Relaxed point defects in In3Ga3Ag2O12Au4 (C2/m)

Each is one defect in a periodic cell, named by the atoms that it adds and removes. Nearby atoms may have rearranged, and its site needn't be the most stable one. Unless it was free, the lattice is the bulk crystal's, which may come from another functional.

One O vacancy (Ag8Au16Ga12In12O47, charge +2), loosely relaxed in r2SCAN:
95
Lattice="5.4451 -9.4231 -0.0024 5.4451 9.4231 -0.0024 -0.0054 0 12.4883" pbc="T T T"
In 2.727 -4.713 0.018
In 5.451 -3.151 0.017
In 8.171 -1.564 0.016
In 8.173 1.564 0.018
In 5.453 3.151 0.016
In 2.726 4.713 0.017
O 4.529 -4.721 1.112
O 1.801 0 1.056
O 7.236 0 1.104
O 4.529 4.722 1.106
O 4.567 -7.846 1.167
O 1.823 -3.103 1.162
O 7.269 -3.132 1.182
O 4.536 -1.574 1.165
O 4.538 1.575 1.163
O 1.824 3.103 1.164
O 7.273 3.132 1.183
O 4.563 7.844 1.163
Au 4.581 -7.879 3.214
Ag 4.532 -4.735 3.208
Au 1.833 -3.052 3.205
Au 7.266 -3.135 3.217
Au 4.508 -1.582 3.209
Ag 7.223 -0.001 3.207
Au 4.51 1.583 3.208
Au 1.835 3.048 3.205
Au 7.274 3.128 3.217
Ag 4.532 4.734 3.207
Au 4.573 7.874 3.211
Ag 1.794 0.003 3.273
O 4.511 -4.738 5.337
O 1.853 -3.093 5.267
O 7.269 -3.12 5.277
O 4.538 -1.639 5.276
O 9.98 -1.55 5.28
O 7.195 0 5.34
O 9.984 1.548 5.28
O 4.54 1.64 5.276
O 1.853 3.093 5.267
O 7.274 3.119 5.278
O 4.511 4.737 5.34
Ga 5.445 -6.284 6.209
Ga 5.47 -3.208 6.245
Ga 5.413 0.001 6.195
Ga 5.471 3.209 6.245
Ga 5.443 6.282 6.208
Ga 8.183 -4.663 6.251
Ga 2.819 -1.739 6.341
Ga 8.099 -1.553 6.256
Ga 8.1 1.551 6.257
Ga 2.82 1.738 6.34
Ga 8.184 4.661 6.251
Ga 10.68 -0.001 6.362
O 3.477 0 6.947
O 6.398 -4.759 7.127
O 0.953 -1.472 7.082
O 0.955 1.469 7.082
O 6.4 4.758 7.127
O 9.073 -3.076 7.209
O 6.279 -1.598 7.211
O 8.979 -0.001 7.193
O 6.281 1.599 7.211
O 9.078 3.075 7.209
O 3.657 -3.205 7.257
O 3.657 3.203 7.257
Au 0.928 -1.536 9.207
Ag 3.63 0 9.191
Au 0.928 1.534 9.208
Ag 6.371 -4.738 9.278
Au 3.635 -3.161 9.315
Au 9.074 -3.099 9.276
Au 6.313 -1.594 9.279
Ag 9 0 9.321
Au 6.314 1.594 9.279
Au 9.079 3.097 9.278
Au 3.635 3.159 9.315
Ag 6.374 4.735 9.278
O 6.344 -7.833 11.263
O 3.628 -3.138 11.343
O 9.061 -3.126 11.323
O 6.348 -1.593 11.327
O 3.661 -0.001 11.34
O 6.351 1.593 11.327
O 3.627 3.137 11.343
O 9.065 3.125 11.325
O 6.344 7.832 11.261
O 6.373 -4.708 11.397
O 9.083 0 11.41
O 6.376 4.707 11.396
In 5.445 -6.277 12.47
In 2.722 -1.551 12.452
In 0.007 -0.001 12.455
In 5.442 0 12.469
In 2.723 1.55 12.452
In 5.444 6.277 12.466

One O vacancy (Ag8Au16Ga12In12O47, charge +1, atomic moments summing to 0.7 μB), loosely relaxed in r2SCAN:
95
Lattice="5.4451 -9.4231 -0.0024 5.4451 9.4231 -0.0024 -0.0054 0 12.4883" pbc="T T T"
In 2.728 -4.71 0.006
In 5.45 -3.15 0.006
In 8.174 -1.56 0.001
In 2.721 -1.541 0.013
In 0.026 -0.001 0.012
In 2.721 1.54 0.014
In 8.176 1.559 0.002
In 5.451 3.15 0.006
In 2.727 4.71 0.005
O 4.529 -4.718 1.1
O 7.242 0 1.092
O 4.529 4.718 1.096
O 4.557 -7.835 1.158
O 1.82 -3.12 1.157
O 7.272 -3.13 1.167
O 4.55 -1.576 1.162
O 1.801 -0.001 1.154
O 4.552 1.577 1.161
O 1.821 3.12 1.157
O 7.275 3.129 1.167
O 4.555 7.833 1.156
Au 4.56 -7.853 3.207
Ag 4.529 -4.726 3.208
Au 1.827 -3.089 3.203
Au 7.268 -3.129 3.211
Au 4.528 -1.585 3.208
Ag 7.234 -0.001 3.203
Au 4.533 1.588 3.209
Au 1.829 3.088 3.203
Au 7.274 3.127 3.211
Ag 4.529 4.726 3.207
Au 4.557 7.85 3.206
Ag 1.779 0 3.474
O 4.507 -4.73 5.339
O 1.842 -3.12 5.265
O 7.268 -3.119 5.271
O 4.554 -1.635 5.272
O 9.965 -1.581 5.269
O 7.2 0 5.338
O 4.556 1.636 5.273
O 9.968 1.579 5.27
O 1.841 3.12 5.266
O 7.271 3.119 5.272
O 4.507 4.73 5.341
Ga 5.442 -6.275 6.213
Ga 8.176 -4.674 6.246
Ga 5.463 -3.2 6.243
Ga 8.118 -1.549 6.247
Ga 5.418 0.001 6.203
Ga 8.118 1.549 6.248
Ga 5.464 3.2 6.243
Ga 8.176 4.674 6.246
Ga 5.441 6.274 6.212
Ga 2.789 -1.688 6.283
Ga 10.743 -0.001 6.28
Ga 2.79 1.689 6.283
O 3.517 0.001 6.991
O 6.39 -4.744 7.133
O 0.939 -1.501 7.107
O 0.94 1.5 7.108
O 6.39 4.743 7.133
O 3.638 -3.169 7.239
O 9.065 -3.091 7.21
O 6.298 -1.597 7.209
O 9.029 0 7.162
O 6.3 1.598 7.21
O 9.068 3.09 7.211
O 3.638 3.169 7.24
Au 0.92 -1.543 9.224
Ag 3.611 0 9.215
Au 0.921 1.54 9.225
Ag 6.363 -4.737 9.272
Au 3.623 -3.139 9.302
Au 9.066 -3.113 9.27
Au 6.32 -1.592 9.271
Ag 9.053 -0.001 9.298
Au 6.321 1.587 9.272
Au 3.623 3.135 9.303
Au 9.069 3.106 9.271
Ag 6.364 4.733 9.271
O 6.351 -7.843 11.292
O 3.62 -3.119 11.342
O 9.064 -3.13 11.317
O 6.35 -1.59 11.319
O 6.352 1.589 11.32
O 3.619 3.118 11.342
O 9.066 3.129 11.318
O 6.351 7.842 11.291
O 6.372 -4.706 11.385
O 3.646 -0.001 11.368
O 9.106 -0.001 11.403
O 6.374 4.704 11.385
In 5.447 -6.274 12.465
In 5.445 0 12.466
In 5.447 6.273 12.462

One Ag vacancy (Ag7Au16Ga12In12O48, charge -1), relaxed in r2SCAN:
95
Lattice="5.4451 -9.4231 -0.0024 5.4451 9.4231 -0.0024 -0.0054 0 12.4883" pbc="T T T"
In 2.712 -1.539 0.066
In 0.028 -0.003 0.066
In 2.711 1.535 0.066
O 4.524 -4.711 1.079
O 7.27 -3.133 1.138
O 1.799 -0.002 1.144
O 7.25 -0.003 1.081
O 7.271 3.128 1.138
O 4.524 4.706 1.079
O 4.534 -7.821 1.165
O 7.262 -6.275 1.163
O 4.57 -1.591 1.162
O 4.57 1.586 1.162
O 7.261 6.27 1.161
O 4.533 7.816 1.165
Au 4.55 -7.815 3.213
Ag 4.526 -4.703 3.207
Au 1.818 -3.128 3.213
Au 7.273 -3.128 3.199
Au 4.562 -1.594 3.211
Ag 7.261 -0.001 3.207
Au 4.557 1.589 3.212
Au 1.817 3.128 3.214
Au 7.272 3.126 3.199
Ag 4.526 4.701 3.207
Au 4.549 7.816 3.213
O 4.547 -7.813 5.264
O 4.503 -4.708 5.35
O 1.822 -3.122 5.266
O 7.274 -3.119 5.262
O 4.559 -1.598 5.264
O 7.232 -0.001 5.348
O 4.557 1.596 5.265
O 1.823 3.118 5.266
O 7.274 3.116 5.262
O 4.503 4.706 5.35
O 4.547 7.812 5.264
O 1.779 -0.002 5.358
Ga 5.442 -6.261 6.241
Ga 2.717 -4.701 6.234
Ga 5.439 -3.157 6.234
Ga 8.176 -1.552 6.23
Ga 2.701 -1.517 6.203
Ga 0.029 -0.003 6.207
Ga 5.447 -0.002 6.238
Ga 2.699 1.514 6.2
Ga 8.177 1.549 6.23
Ga 5.439 3.154 6.236
Ga 2.717 4.698 6.235
Ga 5.443 6.258 6.239
O 6.378 -4.705 7.129
O 3.685 -0.002 7.14
O 9.12 -0.001 7.121
O 6.378 4.702 7.13
O 6.321 -7.803 7.223
O 3.607 -3.101 7.209
O 9.052 -3.126 7.207
O 6.348 -1.601 7.208
O 6.348 1.597 7.208
O 3.609 3.1 7.209
O 9.052 3.124 7.208
O 6.32 7.8 7.223
Au 6.337 -7.826 9.279
Ag 6.358 -4.712 9.255
Au 3.61 -3.099 9.269
Au 9.061 -3.13 9.259
Au 6.35 -1.589 9.26
Ag 3.638 -0.001 9.274
Ag 9.124 -0.002 9.263
Au 6.351 1.585 9.26
Au 3.612 3.098 9.269
Au 9.061 3.128 9.259
Ag 6.358 4.708 9.255
Au 6.337 7.821 9.278
O 6.344 -7.84 11.331
O 3.606 -3.1 11.33
O 9.066 -3.138 11.31
O 6.354 -1.583 11.312
O 6.355 1.578 11.312
O 3.607 3.095 11.33
O 9.067 3.132 11.31
O 6.344 7.834 11.331
O 6.363 -4.71 11.37
O 3.649 -0.002 11.396
O 9.126 -0.003 11.394
O 6.364 4.705 11.371
In 5.446 -6.276 12.478
In 2.72 -4.706 12.472
In 5.439 -3.149 12.47
In 8.175 -1.562 12.474
In 5.444 -0.003 12.48
In 8.175 1.556 12.475
In 5.44 3.144 12.471
In 2.72 4.701 12.472
In 5.444 6.271 12.478

One Ga vacancy (Ag8Au16Ga11In12O48, charge -3), loosely relaxed in r2SCAN:
95
Lattice="5.4451 -9.4231 -0.0024 5.4451 9.4231 -0.0024 -0.0054 0 12.4883" pbc="T T T"
In 2.728 -4.719 0.009
In 2.723 -1.566 0.007
In 2.719 1.56 0.002
O 4.544 -7.84 1.139
O 4.53 -4.722 1.111
O 7.268 -3.133 1.127
O 1.799 -0.005 1.094
O 7.247 -0.005 1.085
O 4.545 1.577 1.148
O 1.815 3.13 1.147
O 7.262 3.122 1.141
O 4.516 4.708 1.089
O 4.541 7.834 1.144
O 1.82 -3.136 1.159
O 4.548 -1.59 1.155
Au 1.821 -3.111 3.229
Au 7.279 -3.089 3.189
Au 4.551 -1.577 3.227
Ag 1.8 0.005 3.213
Ag 7.258 0.011 3.229
Au 9.952 1.513 3.207
Au 4.569 1.585 3.221
Au 1.902 3.119 3.222
Au 7.252 3.128 3.203
Ag 4.523 4.717 3.231
Au 4.549 7.819 3.22
Ag 4.543 -4.746 3.251
O 7.295 -3.06 5.213
O 9.851 1.339 5.187
O 2.112 3.111 5.209
O 7.231 3.117 5.229
O 4.352 -4.448 5.277
O 1.791 -3.083 5.267
O 4.553 -1.555 5.267
O 1.795 -0.033 5.303
O 4.583 1.589 5.262
O 4.547 7.808 5.264
O 7.216 0.005 5.351
O 4.512 4.732 5.352
Ga 5.44 -9.365 6.237
Ga 8.119 -4.74 6.221
Ga 5.441 -3.221 6.238
Ga 2.719 -1.542 6.235
Ga 8.163 -1.541 6.24
Ga 5.441 0.012 6.236
Ga 2.663 1.566 6.245
Ga 8.218 1.568 6.227
Ga 5.44 3.169 6.236
Ga 5.44 6.27 6.237
Ga 2.761 -4.738 6.253
O 3.667 0.004 7.124
O 6.367 4.731 7.122
O 6.528 -4.452 7.196
O 9.09 -3.083 7.209
O 6.33 -1.554 7.208
O 9.087 -0.033 7.172
O 6.3 1.589 7.212
O 3.65 3.115 7.244
O 6.335 7.807 7.211
O 3.586 -3.061 7.262
O 1.031 1.338 7.287
O 8.771 3.113 7.264
Ag 6.342 -4.742 9.224
Au 9.066 -3.114 9.247
Au 6.337 -1.58 9.249
Ag 3.632 0.009 9.246
Ag 6.36 4.719 9.244
Au 3.609 -3.09 9.287
Ag 9.088 0.004 9.262
Au 0.939 1.514 9.268
Au 6.321 1.584 9.254
Au 3.635 3.126 9.271
Au 8.982 3.124 9.25
Au 6.339 7.817 9.256
O 6.341 -7.841 11.336
O 3.617 -3.133 11.349
O 9.065 -3.137 11.317
O 6.337 -1.59 11.322
O 6.34 1.577 11.327
O 3.622 3.121 11.333
O 9.069 3.13 11.327
O 6.343 7.834 11.333
O 6.355 -4.721 11.365
O 3.638 -0.005 11.391
O 9.087 -0.006 11.381
O 6.369 4.708 11.387
In 5.44 -6.277 12.48
In 5.439 -3.161 12.483
In 8.163 -1.566 12.469
In -0.005 -0.001 12.485
In 5.44 -0.007 12.482
In 8.166 1.56 12.474
In 5.44 3.146 12.481
In 2.712 4.703 12.469
In 5.44 6.267 12.483

One Au vacancy (Ag8Au15Ga12In12O48, charge -1), loosely relaxed in r2SCAN:
95
Lattice="5.4451 -9.4231 -0.0024 5.4451 9.4231 -0.0024 -0.0054 0 12.4883" pbc="T T T"
In 5.483 -6.271 0.048
In 0.002 0.001 0.004
In 5.447 3.152 0.002
In 2.707 1.587 0.054
In 2.705 4.68 0.052
O 4.512 -4.694 1.104
O 1.822 -3.128 1.147
O 1.791 -0.021 1.114
O 7.245 -0.002 1.08
O 1.823 3.124 1.137
O 4.54 4.719 1.106
O 7.259 -3.11 1.169
O 4.542 -1.579 1.151
O 4.566 1.58 1.171
O 9.976 1.57 1.167
O 7.273 3.129 1.152
O 4.541 7.836 1.152
Au 4.552 -7.84 3.215
Ag 4.494 -4.669 3.218
Au 1.822 -3.121 3.205
Au 7.258 -3.124 3.214
Au 4.54 -1.584 3.207
Ag 1.798 -0.022 3.221
Ag 7.242 -0.019 3.205
Au 4.546 1.602 3.214
Au 7.276 3.12 3.208
Ag 4.562 4.732 3.219
Au 4.544 7.828 3.208
O 4.55 -7.837 5.263
O 4.51 -4.703 5.344
O 1.828 -3.115 5.263
O 7.265 -3.11 5.259
O 4.546 -1.591 5.265
O 1.773 -0.006 5.34
O 7.227 0 5.342
O 4.563 1.605 5.26
O 1.831 3.111 5.346
O 7.281 3.115 5.267
O 4.512 4.709 5.345
O 4.547 7.82 5.266
Ga 5.504 -6.26 6.207
Ga 2.737 -4.715 6.241
Ga 5.442 -3.157 6.244
Ga 8.16 -1.559 6.236
Ga 2.715 -1.539 6.235
Ga 5.437 0.014 6.233
Ga 8.181 1.55 6.234
Ga 2.698 1.589 6.208
Ga 5.45 3.163 6.245
Ga 2.696 4.659 6.206
Ga 5.434 6.253 6.239
Ga 5.44 9.42 6.245
O 3.649 0.016 7.121
O 9.097 -0.012 7.128
O 6.396 4.714 7.128
O 6.309 -7.871 7.235
O 6.363 -4.669 7.156
O 3.607 -3.101 7.211
O 9.049 -3.124 7.206
O 6.327 -1.582 7.208
O 6.353 1.596 7.21
O 3.668 3.113 7.237
O 9.076 3.114 7.207
O 6.332 7.813 7.208
Au 6.324 -7.864 9.28
Au 3.641 -6.302 9.27
Ag 6.358 -4.703 9.273
Au 3.612 -3.111 9.264
Au 9.048 -3.139 9.267
Au 6.327 -1.579 9.262
Ag 3.615 0.036 9.265
Ag 9.08 -0.012 9.259
Au 6.354 1.589 9.265
Au 3.653 3.119 9.282
Ag 6.37 4.705 9.26
Au 6.332 7.821 9.264
O 6.332 -7.86 11.322
O 3.652 -6.296 11.332
O 9.047 -3.156 11.328
O 3.616 -3.116 11.318
O 6.334 -1.573 11.315
O 6.353 1.588 11.319
O 3.643 3.128 11.325
O 6.335 7.834 11.318
O 6.355 -4.69 11.378
O 3.626 0.031 11.399
O 9.087 -0.009 11.38
O 6.375 4.709 11.38
In 2.727 -4.715 12.477
In 5.442 -3.147 12.482
In 2.715 -1.55 12.478
In 8.16 -1.572 12.473
In 5.435 0.009 12.478
In 8.172 1.564 12.477
In 5.433 6.268 12.474

One In vacancy (Ag8Au16Ga12In11O48, charge -3), loosely relaxed in r2SCAN:
95
Lattice="5.4451 -9.4231 -0.0024 5.4451 9.4231 -0.0024 -0.0054 0 12.4883" pbc="T T T"
In 8.054 -4.771 0
In 2.719 -1.556 0
In 5.439 0.008 -0.003
In 2.609 1.625 -0.001
In 5.439 3.159 -0.003
O 4.558 -1.588 1.147
O 1.8 -0.019 1.112
O 7.247 0.034 1.071
O 4.519 1.585 1.15
O 4.481 4.725 1.072
O 4.554 7.859 1.146
O 4.47 -4.629 1.189
O 1.814 -3.139 1.152
O 7.274 -3.097 1.178
O 9.94 1.518 1.239
O 1.884 3.132 1.243
O 7.23 3.13 1.173
Ag 4.527 -4.722 3.215
Au 1.823 -3.125 3.193
Au 7.268 -3.105 3.213
Au 4.551 -1.589 3.19
Ag 1.789 0.018 3.209
Ag 7.263 0.018 3.188
Au 4.542 1.588 3.194
Au 9.962 1.553 3.217
Au 1.851 3.126 3.224
Au 7.251 3.126 3.206
Ag 4.501 4.71 3.189
Au 4.549 7.83 3.192
O 4.549 -7.84 5.289
O 4.512 -4.716 5.346
O 1.828 -3.124 5.265
O 7.275 -3.118 5.282
O 4.555 -1.6 5.264
O 1.788 -0.015 5.349
O 7.229 -0.006 5.347
O 4.553 1.587 5.27
O 1.834 3.113 5.294
O 7.262 3.109 5.271
O 4.506 4.709 5.348
O 4.55 7.815 5.27
Ga 5.445 -6.274 6.242
Ga 5.445 -3.166 6.241
Ga 2.723 -1.558 6.236
Ga 8.166 -1.558 6.245
Ga 5.445 -0.005 6.24
Ga 2.72 1.546 6.244
Ga 8.17 1.546 6.238
Ga 5.445 3.154 6.241
Ga 8.168 4.701 6.233
Ga 5.445 6.257 6.24
Ga 5.445 9.417 6.24
Ga 2.721 4.701 6.25
O 6.377 -4.716 7.137
O 3.66 -0.007 7.134
O 9.101 -0.015 7.132
O 6.382 4.708 7.134
O 6.341 -7.841 7.193
O 3.614 -3.117 7.199
O 9.06 -3.124 7.216
O 6.333 -1.599 7.216
O 6.338 1.587 7.212
O 3.627 3.108 7.212
O 9.055 3.113 7.189
O 6.338 7.814 7.211
Ag 6.352 -4.723 9.267
Au 3.61 -3.106 9.269
Au 9.054 -3.126 9.289
Au 6.328 -1.59 9.291
Ag 3.62 0.017 9.294
Ag 9.093 0.018 9.272
Au 0.918 1.553 9.265
Au 6.341 1.589 9.287
Au 3.627 3.124 9.277
Au 9.029 3.127 9.26
Ag 6.377 4.709 9.294
Au 6.329 7.83 9.288
O 0.932 1.518 11.242
O 8.989 3.133 11.24
O 6.4 -4.631 11.293
O 3.598 -3.097 11.304
O 9.058 -3.141 11.329
O 6.315 -1.588 11.335
O 6.354 1.585 11.332
O 3.642 3.129 11.31
O 6.319 7.858 11.335
O 3.627 0.033 11.411
O 9.073 -0.019 11.369
O 6.39 4.724 11.41
In 5.434 -9.291 12.484
In 2.817 -4.77 12.481
In 5.433 -3.271 12.484
In 8.155 -1.557 12.48
In 8.263 1.626 12.481
In 5.433 6.278 12.484

One In vacancy (Ag8Au16Ga12In11O48, charge -2, atomic moments summing to 1 μB), loosely relaxed in r2SCAN:
95
Lattice="5.4451 -9.4231 -0.0024 5.4451 9.4231 -0.0024 -0.0054 0 12.4883" pbc="T T T"
In 5.436 -9.288 -0.001
In 8.055 -4.768 -0.002
In 2.718 -1.553 0.002
In 2.608 1.628 0.002
O 4.556 -1.589 1.15
O 1.798 -0.015 1.115
O 7.245 0.036 1.073
O 4.479 4.727 1.074
O 4.555 7.86 1.15
O 4.476 -4.635 1.192
O 1.816 -3.139 1.154
O 7.273 -3.096 1.179
O 9.938 1.523 1.242
O 4.515 1.586 1.153
O 1.876 3.136 1.243
O 7.229 3.131 1.175
Ag 4.509 -4.705 3.211
Au 1.82 -3.126 3.192
Au 7.273 -3.101 3.212
Au 4.55 -1.586 3.19
Ag 1.781 0.029 3.21
Ag 7.258 0.014 3.188
Au 4.534 1.589 3.195
Au 9.959 1.554 3.215
Au 1.848 3.14 3.221
Au 7.251 3.117 3.205
Ag 4.498 4.71 3.189
Au 4.554 7.837 3.192
O 4.551 -7.843 5.285
O 4.515 -4.719 5.338
O 1.832 -3.127 5.263
O 7.278 -3.122 5.279
O 4.555 -1.603 5.262
O 1.789 -0.016 5.346
O 7.231 -0.01 5.346
O 4.553 1.583 5.268
O 1.834 3.112 5.292
O 7.265 3.105 5.267
O 4.509 4.705 5.346
O 4.556 7.813 5.266
Ga 5.445 -6.275 6.24
Ga 5.448 -3.168 6.24
Ga 2.724 -1.56 6.235
Ga 8.167 -1.56 6.246
Ga 5.447 -0.009 6.243
Ga 2.722 1.543 6.244
Ga 8.17 1.542 6.239
Ga 5.446 3.151 6.241
Ga 8.168 4.696 6.231
Ga 5.446 6.252 6.24
Ga 5.445 9.415 6.239
Ga 2.724 4.698 6.252
O 6.376 -4.72 7.142
O 3.659 -0.01 7.138
O 9.103 -0.018 7.133
O 6.385 4.707 7.136
O 6.34 -7.843 7.198
O 3.614 -3.122 7.203
O 9.063 -3.126 7.218
O 6.334 -1.604 7.219
O 6.338 1.585 7.213
O 3.626 3.105 7.214
O 9.058 3.111 7.191
O 6.339 7.815 7.216
Ag 6.368 -4.727 9.271
Au 3.61 -3.118 9.27
Au 9.059 -3.123 9.289
Au 6.326 -1.595 9.292
Ag 3.631 0.007 9.295
Ag 9.089 0.018 9.272
Au 0.913 1.55 9.269
Au 6.342 1.592 9.287
Au 3.626 3.121 9.277
Au 9.033 3.125 9.262
Ag 6.386 4.715 9.292
Au 6.333 7.842 9.288
O 0.927 1.527 11.241
O 8.994 3.136 11.24
O 6.394 -4.633 11.289
O 3.598 -3.097 11.302
O 9.057 -3.137 11.327
O 6.312 -1.588 11.334
O 6.353 1.589 11.33
O 3.638 3.131 11.308
O 6.321 7.864 11.33
O 3.622 0.037 11.407
O 9.074 -0.015 11.368
O 6.391 4.727 11.407
In 2.815 -4.77 12.483
In 5.434 -3.267 12.484
In 8.153 -1.552 12.479
In 5.433 0.01 12.483
In 8.259 1.627 12.479
In 5.431 3.162 12.484
In 5.432 6.279 12.484

One interstitial O atom (Ag8Au16Ga12In12O49, charge -2), loosely relaxed in r2SCAN:
97
Lattice="5.4451 -9.4231 -0.0024 5.4451 9.4231 -0.0024 -0.0054 0 12.4883" pbc="T T T"
In 2.749 -4.719 0.027
In 5.465 -3.144 0.043
In 2.739 -1.565 0.043
In 5.462 -0.001 0.045
In 2.739 1.565 0.046
In 2.748 4.72 0.022
In 5.465 3.141 0.052
O 4.573 -7.836 1.098
O 4.549 -4.716 1.118
O 1.792 -0.001 1.109
O 7.29 -0.001 1.07
O 4.548 4.718 1.118
O 4.569 7.835 1.093
O 1.839 -3.143 1.176
O 7.298 -3.111 1.159
O 4.556 -1.58 1.212
O 4.555 1.578 1.216
O 1.84 3.146 1.176
O 7.299 3.112 1.171
Au 4.696 -7.591 3.135
Au 4.692 7.583 3.129
Au 1.88 -3.207 3.247
Au 7.284 -3.075 3.21
Ag 1.797 -0.005 3.224
Ag 6.984 0.001 3.201
Au 7.284 3.076 3.223
Au 1.878 3.208 3.246
Ag 4.561 -4.641 3.259
Au 4.476 -1.586 3.279
Au 4.47 1.588 3.282
Ag 4.568 4.639 3.261
O 9.011 -0.011 4.521
O 4.756 -7.478 5.209
O 4.762 7.467 5.201
O 1.899 -3.239 5.294
O 7.299 -3.003 5.261
O 4.398 -1.599 5.322
O 4.386 1.606 5.324
O 7.307 3.001 5.277
O 1.891 3.24 5.292
O 4.549 -4.6 5.383
O 1.643 -0.001 5.35
O 6.829 0.016 5.406
O 4.551 4.596 5.387
Ga 10.662 -0.025 5.714
Ga 8.23 -1.391 5.812
Ga 8.265 1.386 5.767
Ga 5.496 -6.138 6.327
Ga 2.778 -4.751 6.304
Ga 5.405 -3.086 6.318
Ga 2.625 -1.596 6.298
Ga 2.62 1.6 6.3
Ga 5.4 3.086 6.333
Ga 2.773 4.752 6.297
Ga 5.497 6.134 6.322
Ga 5.269 0.008 6.407
O 9.122 -0.002 6.964
O 3.689 -6.214 7.243
O 6.422 -4.601 7.16
O 3.48 -0.003 7.182
O 6.424 4.607 7.166
O 3.675 6.231 7.229
O 6.396 -7.639 7.265
O 3.585 -3.131 7.302
O 6.135 -1.585 7.301
O 6.083 1.587 7.325
O 3.575 3.143 7.304
O 6.388 7.648 7.257
Ag 9.108 0.01 9.125
Au 6.376 -7.769 9.277
Au 3.634 -6.267 9.265
Ag 6.383 -4.658 9.284
Au 3.61 -3.128 9.331
Au 6.269 -1.595 9.31
Ag 3.552 0 9.312
Au 6.25 1.595 9.326
Au 3.607 3.138 9.333
Ag 6.387 4.656 9.288
Au 3.63 6.274 9.255
Au 6.37 7.768 9.271
O 3.634 -6.282 11.327
O 0.937 -1.589 11.332
O 9.106 0.001 11.308
O 0.937 1.587 11.336
O 3.635 6.282 11.319
O 6.386 -4.694 11.409
O 3.642 -3.125 11.385
O 6.344 -1.583 11.363
O 3.66 0 11.44
O 6.347 1.584 11.374
O 3.645 3.124 11.387
O 6.387 4.691 11.414
In 8.19 -1.554 12.44
In 0.009 -0.001 12.435
In 8.193 1.554 12.449
In 5.466 -6.264 12.473
In 5.464 6.265 12.47

One interstitial O atom (Ag8Au16Ga12In12O49, charge -1, atomic moments summing to 1 μB), loosely relaxed in r2SCAN:
97
Lattice="5.4451 -9.4231 -0.0024 5.4451 9.4231 -0.0024 -0.0054 0 12.4883" pbc="T T T"
In 2.741 -4.711 0.025
In 5.462 -3.134 0.038
In 2.732 -1.552 0.043
In 5.454 0.007 0.037
In 2.731 1.574 0.042
In 2.743 4.729 0.026
In 5.459 3.152 0.053
O 4.563 -7.818 1.094
O 4.54 -4.704 1.118
O 1.788 0.01 1.118
O 7.28 0.013 1.075
O 4.542 4.728 1.136
O 1.829 -3.129 1.191
O 7.295 -3.101 1.166
O 4.549 -1.574 1.21
O 4.55 1.586 1.212
O 7.293 3.122 1.17
O 1.832 3.155 1.176
O 4.571 7.844 1.156
Au 4.681 -7.573 3.126
Ag 4.547 -4.637 3.25
Au 1.853 -3.182 3.244
Au 7.296 -3.074 3.209
Ag 1.811 0.044 3.228
Ag 6.97 -0.005 3.195
Au 7.28 3.086 3.213
Au 1.873 3.218 3.242
Au 4.727 7.599 3.202
Au 4.466 -1.589 3.271
Au 4.472 1.595 3.274
Ag 4.552 4.644 3.263
O 9.052 -0.123 4.451
O 4.718 -7.52 5.21
O 4.795 7.444 5.239
O 1.9 -3.245 5.282
O 7.314 -3.011 5.258
O 4.402 -1.605 5.313
O 4.394 1.599 5.317
O 7.312 2.993 5.26
O 1.886 3.228 5.287
O 4.547 -4.611 5.369
O 1.641 -0.01 5.351
O 6.864 0.013 5.395
O 4.553 4.591 5.382
Ga 10.676 -0.027 5.725
Ga 8.236 -1.422 5.823
Ga 8.25 1.388 5.78
Ga 5.49 -6.152 6.317
Ga 2.785 -4.759 6.3
Ga 5.403 -3.094 6.316
Ga 2.634 -1.603 6.304
Ga 2.627 1.594 6.301
Ga 5.398 3.073 6.329
Ga 2.772 4.736 6.304
Ga 5.283 0.001 6.398
Ga 5.51 6.106 6.354
O 9.12 -0.008 6.936
O 3.682 -6.229 7.238
O 6.416 -4.61 7.153
O 3.491 -0.007 7.175
O 6.434 4.585 7.169
O 3.675 6.223 7.239
O 6.394 -7.649 7.258
O 3.586 -3.144 7.295
O 6.138 -1.592 7.292
O 6.115 1.578 7.312
O 3.585 3.136 7.301
O 6.403 7.63 7.274
Ag 9.117 0.002 9.121
Au 6.374 -7.765 9.273
Au 3.642 -6.269 9.261
Ag 6.381 -4.658 9.279
Au 3.612 -3.128 9.328
Au 6.27 -1.592 9.305
Ag 3.554 0.007 9.308
Au 6.255 1.593 9.316
Au 3.611 3.143 9.333
Ag 6.393 4.65 9.296
Au 3.634 6.275 9.267
Au 6.381 7.773 9.285
O 3.628 -6.273 11.317
O 0.923 -1.58 11.343
O 9.108 0 11.314
O 0.929 1.594 11.33
O 3.636 6.299 11.33
O 6.386 -4.681 11.405
O 3.631 -3.114 11.38
O 6.346 -1.575 11.357
O 3.652 0.009 11.435
O 6.339 1.594 11.362
O 3.641 3.137 11.385
O 6.379 4.705 11.418
In 8.183 1.563 12.438
In 5.462 -6.249 12.464
In 8.188 -1.543 12.457
In 0.006 0.01 12.451
In 5.457 6.274 12.484
